Relaxed surfaces of MnSbS2Br (C2/m)

Miller indices refer to the conventional cell with roughly a = 12.7 Å, b = 3.8 Å, c = 9.4 Å, beta = 90.6°. A slab's termination, or an adsorbate's site, needn't be the most stable one. Unless it was free, the lattice is the bulk crystal's, which may come from another functional.

A (001) slab (8 Br, 8 Mn, 16 S and 8 Sb atoms), relaxed in r2SCAN+rVV10 with the first 18 atoms held:
40
Lattice="6.5667 0 0 -2.2458 7.3437 0 0 0 31.414" pbc="T T F"
S 1.354 2.419 12.025
S 0.231 6.091 12.025
Mn 0.259 0.075 12.509
Mn -0.864 3.747 12.509
S 4.609 1.403 12.993
S 3.486 5.075 12.993
Sb 2.26 2.693 14.327
Sb 1.137 6.365 14.327
S 1.197 0.361 14.808
S 0.074 4.032 14.808
Br 4.762 1.45 16.606
Br 3.639 5.121 16.606
Mn 0.389 0.113 17.242
Mn -0.734 3.785 17.242
Br 1.46 2.448 17.878
Br 0.337 6.12 17.878
S 5.025 3.537 19.676
S 3.902 7.209 19.676
Br 4.876 1.489 6.886
Br 3.753 5.161 6.886
Mn 0.203 0.061 7.894
Mn -0.92 3.733 7.894
Br 1.365 2.425 8.356
Br 0.242 6.096 8.356
S 4.763 3.461 10.223
S 3.64 7.133 10.223
Sb 3.685 1.123 10.689
Sb 2.562 4.795 10.689
Sb 3.963 1.206 20.151
Sb 2.84 4.878 20.151
S 1.581 2.487 21.464
S 0.458 6.159 21.464
Mn 0.465 0.134 22.009
Mn -0.658 3.806 22.009
S 4.852 1.477 22.458
S 3.729 5.149 22.458
Sb 2.387 2.73 23.764
Sb 1.264 6.402 23.764
S 1.391 0.419 24.32
S 0.268 4.09 24.32

A (101) slab (12 Br, 12 Mn, 24 S and 12 Sb atoms), relaxed in r2SCAN+rVV10:
60
Lattice="7.6794 0 0 3.8349 15.9434 0 0 0 24.5715" pbc="T T F"
S 3.839 9.867 7.096
S 7.679 9.867 7.096
S 5.756 13.246 7.16
S 9.595 13.246 7.16
Br 1.914 1.305 7.827
Br 5.753 1.305 7.827
Mn 5.761 11.04 8.259
Mn 9.6 11.04 8.259
Sb 3.835 7.956 8.537
Sb 7.675 7.956 8.537
Br 1.92 4.715 8.64
Br 5.76 4.715 8.64
Sb 3.836 14.194 8.596
Sb 7.676 14.194 8.596
Mn 3.837 2.895 8.695
Mn 7.676 2.895 8.695
S 5.756 8.93 9.916
S 9.595 8.93 9.916
S 3.84 12.075 9.899
S 7.68 12.075 9.899
S 5.754 14.901 10.861
S 9.594 14.901 10.861
S 3.838 2.21 11.06
S 7.678 2.21 11.06
Br 3.836 6.243 11.659
Br 7.676 6.243 11.659
Sb 5.756 12.723 12.003
Sb 9.596 12.723 12.003
Mn 0 0 12.286
Mn 3.84 0 12.286
Mn 1.917 7.972 12.286
Mn 5.757 7.972 12.286
Sb 1.918 3.22 12.569
Sb 5.758 3.22 12.569
Br 3.839 9.701 12.912
Br 7.678 9.701 12.912
S 3.837 13.734 13.512
S 7.676 13.734 13.512
S 1.92 1.042 13.711
S 5.76 1.042 13.711
S 3.835 3.868 14.672
S 7.674 3.868 14.672
S 1.919 7.013 14.655
S 5.759 7.013 14.655
Br 5.754 11.228 15.931
Br 9.594 11.228 15.931
Mn 3.838 13.048 15.876
Mn 7.678 13.048 15.876
Sb 3.838 1.749 15.976
Sb 7.678 1.749 15.976
Sb 3.84 7.987 16.035
Sb 7.679 7.987 16.035
Mn 1.914 4.904 16.312
Mn 5.754 4.904 16.312
Br 5.761 14.639 16.745
Br 9.601 14.639 16.745
S 1.919 2.698 17.411
S 5.759 2.698 17.411
S 3.835 6.077 17.475
S 7.675 6.077 17.475

A (312) slab (12 Br, 12 Mn, 24 S and 12 Sb atoms), relaxed in r2SCAN+rVV10:
60
Lattice="8.5206 0 0 3.5264 11.1251 0 0 0 27.6058" pbc="T T F"
Br 4.758 11.115 6.65
S 6.119 7.449 7.251
Sb 8.585 6.828 7.505
S 2.899 5.636 7.718
S 7.883 4.535 7.922
Mn 5.356 5.179 8.099
Br 8.92 10.301 8.068
Mn 11.402 10.751 8.072
S 4.764 2.842 8.355
Sb 2.392 3.3 8.389
Sb 5.984 8.432 9.559
S 3.484 8.881 9.562
Br 7.834 1.519 9.754
S 8.789 7.123 10.03
Mn 5.241 1.118 10.066
Mn 2.872 6.501 10.103
S 5.389 6.138 10.398
Br 2.717 0.645 10.633
Sb 8.053 4.742 10.613
S 2.064 4.221 10.78
S 9.391 10.424 11.877
Br 5.208 2.909 12.082
Sb 3.402 9.882 12.067
Mn 2.664 2.496 12.61
S 6.138 8.661 12.571
S 2.727 7.582 12.669
Mn 8.7 8.186 12.721
Br 8.653 2.18 13.203
S 8.054 5.86 13.182
Sb 5.567 6.333 13.291
Sb 5.744 0.332 14.316
S 3.256 0.805 14.424
Br 2.658 4.484 14.402
Mn 6.137 9.603 14.884
S 3.588 10.208 14.935
Mn 8.646 4.169 14.995
S 8.698 9.128 15.034
Br 6.103 3.755 15.523
Sb 2.915 7.907 15.54
S 5.446 7.365 15.728
S 9.245 2.444 16.825
Sb 3.256 1.923 16.994
Br 8.594 6.019 16.973
S 5.92 0.526 17.207
Mn 8.437 0.165 17.503
Mn 6.07 5.546 17.54
S 6.046 10.668 17.576
Br 3.478 5.144 17.851
S 2.832 8.909 18.043
Sb 8.853 9.358 18.047
Sb 8.918 3.365 19.217
S 6.546 3.823 19.251
Mn 5.954 1.486 19.506
Mn 3.435 7.038 19.532
Br 5.917 7.488 19.536
S 3.427 2.131 19.683
S 8.411 1.029 19.887
Sb 6.252 10.963 20.101
S 8.718 10.341 20.355
Br 10.077 6.674 20.951

A (100) slab (8 Br, 8 Mn, 16 S and 8 Sb atoms), relaxed in r2SCAN+rVV10:
40
Lattice="7.6794 0 0 -0.0038 9.4698 0 0 0 25.8095" pbc="T T F"
Sb 0 7.387 7.441
Sb 3.84 7.387 7.441
S 0.008 0.235 8.018
S 3.847 0.235 8.018
Br 0 3.959 7.987
Br 3.84 3.959 7.987
S 1.92 6.919 9.035
S 5.76 6.919 9.035
Mn 1.925 9.461 9.649
Mn 5.765 9.461 9.649
Mn 1.92 4.414 9.746
Mn 5.76 4.414 9.746
S 1.919 2.152 10.761
S 5.759 2.152 10.761
Br 0 5.232 11.426
Br 3.84 5.232 11.426
S -0.001 8.866 11.525
S 3.838 8.866 11.525
Sb -0.001 1.684 12.505
Sb 3.838 1.684 12.505
Sb 1.918 7.607 13.305
Sb 5.757 7.607 13.305
S 1.918 0.425 14.285
S 5.758 0.425 14.285
Br 1.917 4.059 14.384
Br 5.756 4.059 14.384
S -0.002 7.139 15.049
S 3.837 7.139 15.049
Mn 3.836 4.877 16.064
Mn 7.676 4.877 16.064
Mn 3.827 9.3 16.161
Mn 7.667 9.3 16.161
S 3.836 2.372 16.774
S 7.676 2.372 16.774
Br 1.916 5.332 17.823
Br 5.756 5.332 17.823
S 1.909 9.056 17.792
S 5.749 9.056 17.792
Sb 1.916 1.904 18.368
Sb 5.756 1.904 18.368
